Relaxed structures from a DFT study of F on O's site in amorphous In-Ga oxide (In:Ga = 3:1)

They can include metastable forms and reference structures, such as a clean host or a free molecule. Learned potentials proposed many of the starting structures, and made any amorphous part.

A periodic cell (FGa18In54O107, charge +1), relaxed in r2SCAN:
180
Lattice="13.2593 0 0 0 13.2593 0 0 0 13.2593" pbc="T T T"
In 4.899 10.463 0.044
O 9.771 12.441 0.148
O 1.608 7.753 0.156
In 4.381 1.298 0.322
O 2.082 2.334 0.287
Ga 5.375 4.554 0.368
O 0.243 0.015 0.52
In 3.503 7.082 0.53
In 8.478 10.628 0.481
O 0.255 4.751 0.76
O 11.467 6.809 0.835
Ga 1.969 4.047 0.919
O 7.231 4.137 0.92
O 5.394 6.301 0.876
In 11.595 11.459 0.858
Ga 1.549 11.955 1.041
O 10.314 9.737 1.092
O 10.143 4.479 1.209
O 8.768 6.747 1.246
O 3.157 13.123 1.232
In 6.86 7.632 1.304
O 4.802 3.1 1.418
O 6.018 0.538 1.514
O 11.737 2.119 1.541
O 0.162 10.653 1.472
O 8.684 1.173 1.858
In 6.923 2.356 2.116
Ga 8.451 5.039 2.11
O 4.64 10.58 2.054
In 12.067 5.143 2.3
In 10.425 8.038 2.295
O 7.822 11.282 2.34
In 12.978 0.722 2.464
O 2.58 4.627 2.559
O 3.249 7.443 2.604
In 5.878 12.085 2.804
O 11.273 12.557 2.764
In 10.187 2.494 2.855
Ga 2.874 0.248 3.004
O 6.242 8.458 3.04
O 1.298 12.484 2.962
O 0.244 6.456 3.199
In 8.936 12.787 3.167
O 8.447 3.553 3.258
Ga 2.042 6.234 3.325
In 4.041 3.347 3.51
In 4.183 9.062 3.519
O 2.509 1.923 3.561
O 10.763 6.366 3.597
In 0.164 10.477 3.581
O 11.704 9.115 3.694
O 11.624 3.747 3.79
O 7.676 5.938 3.754
O 6.058 2.49 3.972
O 4.318 12.989 3.998
O 8.851 8.296 4.243
O 1.993 9.6 4.192
O 9.931 1.069 4.439
O 5.057 4.963 4.359
O 7.054 12.87 4.415
O 12.658 1.115 4.501
Ga 7.004 7.633 4.517
Ga 11.354 12.946 4.711
In 6.957 4.204 4.932
In 12.437 6.975 4.92
In 10.157 9.752 4.923
O 9.647 11.766 4.959
Ga 12.59 2.934 5.106
O 2.403 6.197 5.139
O 4.692 10.364 5.071
In 9.345 6.211 5.223
O 12.585 11.621 5.201
O 1.103 3.299 5.299
O 5.19 7.724 5.286
Ga 4.233 6.165 5.438
In 5.846 1.084 5.524
Ga 2.314 1.965 5.631
In 3.479 11.919 5.621
O 4.125 2.37 5.706
O 2.063 0.188 5.911
Ga 1.675 9.09 5.936
O 8.819 4.138 5.996
O 13.197 8.553 6.016
In 9.461 2.102 6.179
O 12.895 5.299 6.169
In 7.793 11.961 6.187
O 7.532 6.793 6.292
O 10.839 6.965 6.446
O 11.455 2.832 6.574
O 7.717 0.802 6.726
In 1.581 4.822 6.73
O 1.927 10.864 6.727
F 11.177 0.044 6.784
In 5.161 9.336 6.83
O 7.224 10.023 6.764
In 0.471 12.497 6.801
O 5.103 12.758 6.752
O 6.414 3.273 6.859
O 10.32 9.821 6.951
O 3.994 5.361 7.094
O 3.024 8.472 7.05
O 2.35 2.893 7.538
In 4.468 3.379 7.618
In 11.441 5.002 7.593
In 11.806 8.505 7.779
Ga 7.106 6.933 8.089
In 7.931 3.766 8.247
In 10.858 11.568 8.156
O 8.77 11.91 8.202
O 9.556 2.002 8.315
O 12.889 11.335 8.308
O 0.301 0.751 8.415
O 5.485 7.87 8.358
In 8.554 9.698 8.407
In 11.693 1.73 8.499
O 1.635 5.841 8.55
In 3.443 6.908 8.46
O 4.385 10.547 8.489
Ga 4.646 12.404 8.482
O 9.598 4.917 8.561
O 0.42 8.753 8.664
In 2.157 9.968 8.662
In 8.071 0.655 8.928
O 12.272 3.646 9.021
O 6.772 5.37 9.021
O 11.723 6.681 9.102
O 8.485 7.697 9.133
O 3.032 12.965 9.108
In 2.13 1.625 9.24
O 10.654 9.729 9.396
O 5.99 13.235 9.516
O 4.255 2.591 9.556
O 11.203 13.104 9.735
O 7.198 2.491 9.836
In 0.451 7.066 9.777
O 2.919 8.44 10.008
O 7.015 9.909 9.976
O 4.112 5.798 10.102
In 9.916 6.125 10.155
In 13.188 12.262 10.197
In 4.97 8.993 10.332
O 1.56 10.839 10.486
Ga 5.5 1.635 10.578
Ga 5.874 5.755 10.6
O 1.609 3.01 10.713
In 12.972 3.983 10.878
In 6.722 11.733 10.898
O 8.317 13.111 10.896
In 2.862 4.549 11.03
O 6.234 7.446 11.132
O 1.253 0.315 11.157
O 4.743 10.991 11.243
In 2.989 12.298 11.218
O 0.935 5.665 11.279
In 8.015 8.494 11.315
In 10.133 12.246 11.342
In 11.204 9.286 11.385
O 13.041 8.281 11.535
O 4.136 0.728 11.626
O 9.239 10.273 11.69
O 5.781 4.38 11.809
O 8.691 5.308 11.752
O 9.935 7.572 11.75
O 12.516 2.233 11.942
In 7.726 3.442 11.856
O 11.35 4.974 11.928
O 11.977 11.272 11.867
In 1.886 9.249 11.975
O 6.387 1.774 12.317
O 9.218 2.13 12.428
O 4.038 8.708 12.543
Ga 0.793 1.42 12.579
Ga 10.013 5.994 13.045
In 13.222 6.616 12.96
O 2.525 11.054 12.995
O 6.806 11.861 12.97
In 10.955 2.994 13.058
O 3.268 4.966 13.083
In 7.948 0.497 13.15
O 7.047 9.14 13.196

A periodic cell (FGa18In54O107, charge +1), relaxed in HSE06:
180
Lattice="13.2593 0 0 0 13.2593 0 0 0 13.2593" pbc="T T T"
In 4.902 10.438 0.042
O 1.599 7.75 0.125
O 9.778 12.429 0.133
In 4.381 1.306 0.322
O 2.086 2.366 0.261
Ga 5.408 4.569 0.372
O 0.254 0.036 0.513
In 3.488 7.089 0.545
In 8.467 10.636 0.482
O 0.267 4.786 0.791
O 11.463 6.822 0.833
Ga 1.973 4.065 0.919
O 7.233 4.138 0.942
O 5.387 6.317 0.868
In 11.562 11.414 0.863
Ga 1.542 11.978 1.038
O 10.273 9.734 1.127
O 10.151 4.495 1.218
O 3.151 13.152 1.238
O 8.761 6.744 1.251
In 6.864 7.628 1.305
O 4.804 3.115 1.397
O 6.001 0.562 1.515
O 11.696 2.098 1.54
O 0.14 10.688 1.486
O 8.672 1.161 1.86
O 4.674 10.571 2.046
In 6.931 2.356 2.116
Ga 8.463 5.036 2.112
In 12.067 5.158 2.306
In 10.433 8.033 2.302
O 7.81 11.311 2.323
In 12.927 0.688 2.436
O 2.602 4.635 2.555
O 3.229 7.458 2.611
In 5.874 12.109 2.776
O 11.245 12.541 2.76
In 10.188 2.489 2.873
O 1.289 12.513 2.947
Ga 2.866 0.262 3.008
O 6.237 8.422 3.044
O 0.25 6.437 3.236
In 8.928 12.786 3.17
O 8.454 3.542 3.25
Ga 2.049 6.224 3.342
In 4.071 3.363 3.489
In 4.196 9.058 3.511
O 2.573 1.94 3.59
O 10.776 6.379 3.608
In 0.152 10.481 3.582
O 11.684 9.146 3.686
O 11.641 3.743 3.774
O 7.691 5.921 3.77
O 6.066 2.482 3.971
O 4.305 12.957 3.987
O 1.961 9.61 4.199
O 8.845 8.293 4.259
O 9.914 1.064 4.448
O 5.072 4.943 4.386
O 7.042 12.848 4.417
O 12.628 1.113 4.457
Ga 7.004 7.612 4.523
Ga 11.348 12.937 4.708
In 6.973 4.185 4.936
In 12.446 6.939 4.946
In 10.148 9.744 4.924
O 9.64 11.753 4.949
Ga 12.592 2.911 5.092
O 2.424 6.153 5.147
O 4.638 10.332 5.085
In 9.344 6.213 5.225
O 12.604 11.639 5.195
O 1.096 3.273 5.324
O 5.197 7.711 5.295
In 5.834 1.046 5.502
Ga 4.248 6.149 5.46
Ga 2.343 1.967 5.636
In 3.467 11.915 5.619
O 4.161 2.334 5.748
O 2.059 0.187 5.896
Ga 1.662 9.102 5.94
O 8.838 4.131 5.976
O 13.194 8.528 6.02
In 9.46 2.107 6.182
O 12.903 5.296 6.212
In 7.813 11.969 6.184
O 7.543 6.8 6.298
O 10.841 6.94 6.444
O 11.458 2.82 6.562
O 7.697 0.802 6.722
In 1.583 4.808 6.744
O 1.927 10.866 6.745
O 5.073 12.745 6.75
F 11.187 0.021 6.776
In 5.151 9.336 6.828
O 7.21 10.054 6.782
In 0.482 12.502 6.807
O 6.433 3.333 6.873
O 10.333 9.817 6.945
O 4.008 5.363 7.118
O 3.004 8.472 7.059
O 2.37 2.909 7.536
In 4.487 3.376 7.616
In 11.436 4.982 7.604
In 11.797 8.488 7.76
Ga 7.098 6.944 8.085
In 10.878 11.556 8.165
O 8.8 11.915 8.18
O 9.571 1.974 8.296
In 7.925 3.778 8.259
O 5.48 7.879 8.346
O 12.903 11.363 8.324
O 0.313 0.776 8.388
In 8.55 9.719 8.402
In 11.703 1.718 8.478
O 1.625 5.864 8.546
In 3.434 6.909 8.465
O 4.386 10.542 8.499
Ga 4.643 12.4 8.483
O 9.595 4.906 8.56
O 0.395 8.754 8.669
In 2.14 9.951 8.668
In 8.083 0.65 8.919
O 12.238 3.629 9.034
O 6.798 5.398 9.049
O 11.693 6.682 9.096
O 8.473 7.723 9.121
O 3.043 12.974 9.129
In 2.145 1.635 9.226
O 10.641 9.734 9.386
O 4.287 2.528 9.511
O 6.003 13.217 9.513
O 11.224 13.084 9.749
O 7.224 2.486 9.823
In 0.412 7.063 9.765
O 2.939 8.449 10.006
O 7.031 9.937 9.98
O 4.105 5.774 10.09
In 9.862 6.159 10.121
In 13.193 12.248 10.222
In 4.978 9.03 10.286
O 1.572 10.831 10.492
Ga 5.508 1.611 10.57
Ga 5.86 5.779 10.603
O 1.617 3.04 10.668
In 12.956 3.967 10.873
In 6.722 11.749 10.908
O 8.339 13.097 10.874
In 2.801 4.614 11.045
O 6.222 7.483 11.103
O 1.251 0.314 11.156
In 2.991 12.302 11.223
O 0.889 5.665 11.263
In 8.002 8.518 11.32
O 4.753 10.986 11.262
In 10.138 12.222 11.337
In 11.2 9.268 11.354
O 13.021 8.265 11.523
O 4.159 0.709 11.643
O 8.722 5.285 11.736
O 9.914 7.568 11.729
O 9.25 10.257 11.705
In 7.733 3.437 11.828
O 5.818 4.413 11.82
O 11.968 11.242 11.868
O 12.528 2.251 11.968
O 11.373 4.953 11.973
In 1.906 9.253 11.979
O 6.408 1.773 12.293
O 9.217 2.148 12.444
Ga 0.802 1.426 12.578
O 4.019 8.708 12.568
Ga 10.024 5.984 13.034
In 13.211 6.618 12.955
O 2.513 11.069 12.997
O 6.831 11.882 12.964
In 7.973 0.508 13.138
In 10.955 3.002 13.067
O 3.244 5.003 13.074
O 7.046 9.142 13.207

A periodic cell (FGa18In54O107, charge -1), relaxed in r2SCAN:
180
Lattice="13.2593 0 0 0 13.2593 0 0 0 13.2593" pbc="T T T"
O 1.622 7.727 0.011
In 4.924 10.458 0.019
O 9.74 12.413 0.203
In 4.361 1.335 0.32
O 2.35 2.388 0.303
Ga 5.401 4.578 0.355
In 3.538 7.123 0.406
In 8.445 10.601 0.508
O 0.354 0.081 0.586
O 5.418 6.33 0.84
O 11.507 6.817 0.847
Ga 2.055 4.093 0.947
O 7.26 4.137 0.88
O 0.438 4.943 0.855
In 11.551 11.4 0.926
O 10.241 4.405 1.069
O 10.264 9.713 1.149
Ga 1.558 11.941 1.075
O 8.819 6.715 1.234
In 6.915 7.587 1.348
O 3.166 13.116 1.259
O 5.994 0.55 1.503
O 11.525 1.772 1.477
O 4.855 3.147 1.458
O 0.146 10.673 1.55
O 8.595 1.131 1.934
Ga 8.55 4.998 2.007
O 4.625 10.616 2.023
In 6.909 2.39 2.123
In 12.102 5.117 2.224
In 10.459 7.998 2.293
O 7.773 11.297 2.348
O 3.248 7.548 2.44
In 12.923 0.653 2.518
O 2.628 4.699 2.611
In 10.155 2.439 2.816
In 5.836 12.108 2.84
O 11.236 12.464 2.846
Ga 2.847 0.282 3.015
O 6.258 8.502 3.02
O 1.311 12.466 3.018
O 8.486 3.6 3.226
Ga 2.05 6.367 3.212
O 0.239 6.461 3.201
In 8.909 12.767 3.219
O 2.465 1.978 3.533
In 4.047 3.379 3.527
In 4.197 9.098 3.474
O 10.744 6.285 3.554
O 11.697 3.632 3.652
O 7.628 5.966 3.706
O 11.711 9.076 3.729
In 0.193 10.461 3.681
O 6.074 2.538 3.991
O 4.295 13.054 4.021
O 8.848 8.289 4.225
O 2.034 9.56 4.203
O 5.012 5.029 4.356
O 7.021 12.889 4.448
O 9.891 1.077 4.476
O 12.604 1.11 4.546
Ga 6.982 7.657 4.504
Ga 11.317 12.938 4.785
In 6.932 4.276 4.923
In 12.391 6.878 4.898
In 10.142 9.756 4.905
O 2.443 6.724 5.014
O 4.745 10.425 5.013
O 9.597 11.751 5.001
In 9.302 6.223 5.146
Ga 12.486 2.955 5.157
O 12.565 11.605 5.248
O 5.192 7.783 5.256
Ga 4.199 6.235 5.436
In 5.818 1.127 5.547
O 1.012 3.237 5.469
Ga 2.294 1.966 5.567
In 3.448 11.912 5.625
O 4.079 2.439 5.668
Ga 1.823 8.473 5.695
O 2.031 0.217 5.856
O 8.812 4.178 5.996
O 12.68 5.083 6.024
O 0.026 8.368 6.002
In 7.744 11.958 6.225
In 9.393 2.066 6.251
O 7.497 6.773 6.263
O 10.783 6.967 6.401
O 11.345 2.741 6.704
O 7.244 9.986 6.747
F 11.133 0.008 6.79
O 7.698 0.798 6.776
O 6.363 3.266 6.813
In 5.163 9.379 6.797
O 1.968 10.989 6.766
In 0.489 12.51 6.833
O 5.078 12.79 6.753
O 10.345 9.812 6.931
O 4.091 5.438 7.072
O 3.056 8.521 7.056
In 1.045 4.384 7.266
In 11.272 5.047 7.531
O 2.388 2.805 7.632
In 4.422 3.449 7.602
In 11.822 8.521 7.721
Ga 7.074 6.959 8.058
In 7.846 3.796 8.215
In 10.846 11.568 8.162
O 8.745 11.891 8.214
O 5.478 7.897 8.327
O 12.878 11.331 8.316
O 1.57 6.01 8.36
In 3.434 6.911 8.427
In 8.569 9.676 8.412
O 0.297 0.746 8.502
In 2.075 9.953 8.545
O 4.458 10.554 8.483
Ga 4.672 12.406 8.49
In 11.767 1.861 8.739
O 12.757 3.892 8.687
O 9.635 4.7 8.716
O 0.359 8.759 8.692
In 8.186 0.729 8.964
O 6.73 5.386 8.977
O 11.662 6.712 8.985
O 8.484 7.657 9.094
O 3.062 12.94 9.142
In 2.178 1.556 9.319
O 10.612 9.729 9.394
O 6.02 0.007 9.509
O 4.307 2.612 9.552
In 0.377 7.03 9.745
O 11.165 13.008 9.767
O 7.271 2.523 9.858
O 2.905 8.463 9.938
O 4.061 5.733 10.048
O 7.023 9.895 9.974
In 9.97 6.125 10.18
In 13.169 12.252 10.216
In 4.948 9.045 10.256
O 1.556 10.846 10.437
Ga 5.49 1.613 10.582
O 11.248 2.559 10.62
Ga 5.821 5.755 10.558
O 1.591 2.969 10.695
In 12.875 3.931 10.838
In 6.742 11.737 10.861
O 8.308 13.124 10.927
In 2.839 4.502 11.06
O 6.188 7.448 11.071
O 1.217 0.322 11.225
O 0.977 5.616 11.17
O 4.754 11.027 11.222
In 2.972 12.276 11.235
In 7.973 8.476 11.325
In 11.169 9.281 11.373
In 10.106 12.219 11.394
O 13.016 8.299 11.476
O 4.081 0.736 11.617
O 11.535 5.433 11.743
O 9.197 10.279 11.717
O 5.816 4.41 11.796
O 8.798 5.238 11.757
O 9.866 7.61 11.754
In 7.744 3.436 11.86
In 1.86 9.253 11.884
O 11.96 11.243 11.941
O 6.324 1.783 12.308
O 4.049 8.751 12.448
O 9.06 2.048 12.604
O 12.99 2.789 12.639
Ga 0.975 1.475 12.676
In 13.206 6.586 12.839
In 10.981 2.555 12.853
Ga 10.122 5.938 13.009
O 2.487 11.039 12.991
O 6.773 11.816 12.957
O 3.336 4.988 13.072
In 7.827 0.442 13.234
O 7.032 9.099 13.219

A periodic cell (FGa18In54O107, charge -1), relaxed in HSE06:
180
Lattice="13.2593 0 0 0 13.2593 0 0 0 13.2593" pbc="T T T"
In 5.019 10.404 0.007
O 9.747 12.408 0.183
In 4.359 1.346 0.317
O 2.346 2.411 0.294
Ga 5.417 4.589 0.356
In 3.533 7.135 0.409
In 8.451 10.605 0.5
O 0.351 0.11 0.583
O 5.416 6.342 0.835
O 11.505 6.827 0.843
Ga 2.056 4.111 0.942
O 7.26 4.128 0.883
O 0.432 4.952 0.854
In 11.523 11.366 0.926
O 10.259 4.426 1.041
Ga 1.544 11.968 1.07
O 10.236 9.706 1.182
O 8.809 6.708 1.252
O 3.164 13.145 1.262
O 4.861 3.156 1.447
In 6.92 7.579 1.36
O 5.997 0.569 1.487
O 11.504 1.798 1.496
O 0.119 10.71 1.567
O 8.592 1.122 1.948
Ga 8.579 4.972 1.97
O 4.668 10.599 1.996
In 6.92 2.391 2.123
In 12.099 5.114 2.218
In 10.471 7.992 2.303
O 7.764 11.324 2.312
O 3.232 7.568 2.433
In 12.884 0.628 2.496
O 2.644 4.709 2.601
In 5.832 12.126 2.797
O 11.204 12.469 2.837
In 10.161 2.414 2.877
Ga 2.839 0.296 3.017
O 6.251 8.462 3.034
O 1.302 12.497 2.998
O 8.505 3.599 3.198
O 0.247 6.43 3.215
Ga 2.058 6.366 3.212
In 8.898 12.758 3.224
In 4.07 3.39 3.516
In 4.208 9.098 3.461
O 2.52 1.996 3.558
O 10.756 6.292 3.554
O 11.692 3.649 3.663
O 11.696 9.103 3.721
In 0.179 10.462 3.678
O 7.628 5.946 3.751
O 6.085 2.529 3.991
O 4.286 13.021 4.003
O 8.848 8.279 4.233
O 1.999 9.558 4.209
O 5.013 5.006 4.39
O 7.004 12.842 4.432
O 9.861 1.064 4.517
O 12.562 1.122 4.498
Ga 6.985 7.631 4.525
Ga 11.312 12.933 4.782
In 6.944 4.253 4.936
In 12.399 6.818 4.908
In 10.133 9.738 4.909
O 2.465 6.726 5.003
O 4.682 10.389 5.025
O 9.593 11.728 4.986
In 9.3 6.206 5.143
Ga 12.487 2.947 5.16
O 12.59 11.627 5.231
O 5.206 7.769 5.28
In 5.796 1.07 5.508
O 1.007 3.207 5.502
Ga 4.209 6.227 5.458
Ga 2.318 1.966 5.584
In 3.426 11.906 5.62
O 4.111 2.406 5.699
Ga 1.817 8.452 5.685
O 2.01 0.214 5.819
O 8.832 4.153 5.976
O 0.022 8.312 5.997
O 12.693 5.059 6.053
In 7.77 11.966 6.22
In 9.384 2.049 6.31
O 7.527 6.795 6.288
O 10.788 6.921 6.389
O 7.628 0.786 6.745
O 11.354 2.724 6.71
O 5.015 12.789 6.745
O 6.376 3.351 6.838
In 5.154 9.382 6.798
O 7.23 10.021 6.761
O 1.981 11.019 6.81
In 0.495 12.517 6.842
F 11.165 13.233 6.784
O 10.368 9.794 6.926
O 4.064 5.433 7.089
O 3.03 8.516 7.064
In 1.041 4.362 7.297
In 11.268 5.022 7.535
O 2.399 2.804 7.637
In 4.433 3.442 7.599
In 11.814 8.482 7.691
Ga 7.077 6.98 8.069
In 7.835 3.819 8.241
In 10.873 11.55 8.176
O 8.787 11.896 8.18
O 5.469 7.904 8.319
O 12.899 11.349 8.331
O 1.563 5.994 8.388
In 3.418 6.912 8.435
In 8.567 9.703 8.406
O 0.306 0.764 8.497
In 2.039 9.937 8.549
O 4.478 10.556 8.488
Ga 4.661 12.411 8.487
In 11.778 1.857 8.746
O 12.746 3.893 8.701
O 9.62 4.728 8.702
O 0.332 8.743 8.681
In 8.238 0.763 8.942
O 6.751 5.423 9.012
O 11.643 6.708 8.974
O 8.475 7.697 9.099
O 3.072 12.953 9.177
In 2.191 1.564 9.327
O 10.598 9.741 9.391
O 6.02 0.005 9.499
O 4.325 2.583 9.524
In 0.343 7.024 9.741
O 11.195 12.98 9.791
O 7.279 2.532 9.859
O 2.917 8.481 9.932
O 7.039 9.93 9.976
O 4.054 5.737 10.055
In 9.96 6.126 10.177
In 4.952 9.082 10.215
In 13.184 12.25 10.232
O 1.563 10.844 10.437
Ga 5.497 1.602 10.57
O 11.254 2.551 10.618
Ga 5.811 5.787 10.569
O 1.599 2.995 10.68
In 12.861 3.925 10.845
In 6.739 11.769 10.845
O 8.333 13.115 10.883
In 2.798 4.553 11.066
O 6.176 7.492 11.056
O 1.221 0.328 11.229
O 0.944 5.622 11.167
O 4.768 11.023 11.245
In 7.968 8.497 11.309
In 11.168 9.268 11.347
In 2.98 12.276 11.253
In 10.105 12.193 11.385
O 13.002 8.29 11.466
O 4.097 0.729 11.63
O 11.537 5.451 11.725
O 9.849 7.609 11.737
O 9.208 10.259 11.732
In 7.742 3.431 11.844
O 5.842 4.445 11.806
O 8.816 5.219 11.752
In 1.878 9.269 11.891
O 11.947 11.214 11.951
O 6.338 1.781 12.29
O 4.035 8.761 12.469
O 9.056 2.058 12.612
O 12.973 2.784 12.632
Ga 0.977 1.488 12.674
In 13.2 6.596 12.837
In 10.974 2.547 12.867
O 6.808 11.827 12.932
Ga 10.133 5.943 12.992
O 2.438 11.063 12.981
O 3.324 5.013 13.064
In 7.842 0.45 13.231
O 1.623 7.725 13.238
O 7.028 9.101 13.236

A periodic cell (Ga18In54O108), relaxed in r2SCAN:
180
Lattice="13.2593 0 0 0 13.2593 0 0 0 13.2593" pbc="T T T"
O 1.703 7.637 0.036
In 7.878 0.378 0.077
In 4.95 10.395 0.115
O 6.934 8.975 0.346
O 9.638 12.259 0.278
In 4.424 1.418 0.351
O 2.414 2.415 0.443
Ga 5.798 4.577 0.356
In 3.681 7.04 0.377
O 0.657 0.149 0.53
O 0.44 4.873 0.657
O 11.542 6.835 0.732
Ga 2.134 4.201 0.754
In 8.334 10.542 0.814
O 5.541 6.269 0.956
In 11.501 11.434 1.025
O 7.479 4.041 1.069
Ga 1.734 11.971 1.064
O 10.318 4.403 1.161
O 8.9 6.716 1.208
O 11.436 0.928 1.268
O 3.374 13.14 1.331
O 4.974 3.241 1.389
O 0.222 10.716 1.381
O 6.039 0.686 1.568
O 10.154 9.898 1.714
In 6.994 7.424 1.855
O 8.593 1.042 2.018
Ga 8.756 4.952 2.149
In 12.187 5.118 2.096
O 4.604 10.676 2.111
In 10.318 2.371 2.172
In 10.537 7.96 2.204
In 13.132 0.665 2.416
In 7.017 2.406 2.356
O 2.62 4.885 2.428
O 3.32 7.697 2.388
O 7.601 11.42 2.557
In 5.722 12.284 2.865
Ga 2.929 0.353 3.031
O 0.227 6.576 3.012
O 1.46 12.467 2.984
Ga 2.043 6.551 3.058
O 12 3.409 3.267
In 4.079 3.626 3.273
O 6.32 8.644 3.329
O 11.914 12.06 3.271
O 8.879 3.36 3.372
In 0.195 10.469 3.445
O 7.701 5.838 3.476
O 10.739 6.257 3.477
In 8.773 12.83 3.484
O 2.68 2.102 3.597
In 4.219 9.198 3.556
O 11.788 9.028 3.816
O 5.998 2.816 4.12
O 4.301 13.164 4.129
O 10.165 0.943 4.306
O 4.827 5.253 4.285
O 1.957 9.701 4.284
O 12.935 1.244 4.418
O 8.824 8.356 4.409
O 6.98 13.224 4.636
In 12.405 6.898 4.762
Ga 11.651 13.202 4.779
O 2.276 6.842 4.908
In 10.193 9.84 4.901
Ga 12.647 3.115 5.007
In 9.205 6.351 5.016
Ga 6.973 8.34 5.03
In 6.689 4.707 5.062
O 4.738 10.571 5.13
O 9.223 11.596 5.098
O 4.928 7.954 5.346
Ga 3.999 6.384 5.427
Ga 2.392 1.921 5.474
In 9.39 2.506 5.454
O 1.145 3.193 5.723
Ga 1.737 8.517 5.696
In 3.444 12.035 5.722
O 1.952 0.199 5.758
In 5.914 1.47 5.829
O 12.699 5.032 5.785
O 8.688 4.435 5.936
O 13.227 8.33 6.018
O 7.241 6.744 6.143
In 7.294 11.736 6.116
O 12.074 12.227 6.219
O 3.977 2.214 6.338
O 10.779 6.898 6.27
O 11.272 2.837 6.378
O 7.074 9.633 6.476
O 6.152 3.618 6.83
O 5.341 12.798 6.805
O 7.972 1.669 6.879
In 4.895 9.406 6.921
O 3.854 5.534 7.009
O 10.348 9.838 7.042
O 1.995 11.163 7.027
O 2.866 8.624 7.141
In 0.632 12.734 7.244
In 1.037 4.522 7.325
In 11.225 5.028 7.34
In 11.751 8.391 7.547
In 4.357 3.683 7.891
Ga 7.019 6.968 8.022
O 8.284 11.81 7.982
In 10.895 11.756 7.984
In 7.85 3.684 8.052
O 1.349 6.389 8.107
O 10.333 0.499 8.255
O 0.437 1.26 8.29
O 5.403 7.876 8.367
In 11.749 2.016 8.55
In 3.33 6.942 8.475
In 8.544 9.746 8.522
Ga 4.736 12.462 8.52
O 2.386 3.597 8.597
O 12.661 4.037 8.611
O 9.652 4.554 8.581
O 4.604 10.617 8.592
In 1.829 9.928 8.661
O 8.541 7.676 8.793
O 0.009 8.941 8.815
O 12.84 11.732 8.78
In 8.32 0.565 8.868
O 11.507 6.746 8.898
O 6.88 5.38 8.98
O 3.119 13.043 9.128
In 2.176 1.632 9.463
O 6.064 0.012 9.563
O 7.581 2.406 9.734
O 4.442 2.623 9.731
In 0.197 7.044 9.692
O 10.297 10.394 9.702
O 4.188 5.586 9.866
In 9.841 6.018 10.04
O 2.881 8.467 9.954
O 7.099 9.818 10.165
In 4.974 9.023 10.29
O 11.161 2.663 10.434
Ga 5.911 5.669 10.542
O 1.597 10.779 10.603
Ga 5.558 1.522 10.651
In 2.808 4.454 10.838
In 13.124 12.048 10.806
In 12.776 3.899 10.932
In 6.72 11.727 10.928
O 8.389 12.962 10.867
O 0.963 5.562 10.969
O 11.44 13.217 11.036
O 1.558 2.849 11.061
O 6.196 7.377 11.086
O 1.325 0.278 11.206
In 3.054 12.258 11.233
In 11.132 9.086 11.345
O 4.784 10.984 11.28
In 9.995 11.792 11.424
O 13.043 8.24 11.45
O 9.785 7.481 11.584
O 4.171 0.691 11.704
In 7.999 3.232 11.711
O 8.886 5.093 11.721
O 11.581 5.511 11.656
In 7.865 8.402 11.705
O 6.095 4.372 11.811
In 1.956 9.202 11.988
O 9.199 9.955 12.169
O 11.922 10.851 12.201
In 11.13 1.545 12.29
O 6.502 1.723 12.261
O 4.111 8.701 12.443
Ga 1.119 1.601 12.587
O 12.828 2.601 12.677
In 0.018 6.556 12.742
O 9.209 1.978 12.824
O 3.35 5.043 12.847
Ga 10.172 5.826 12.943
O 2.664 11.018 13.049
O 6.77 11.766 13.047
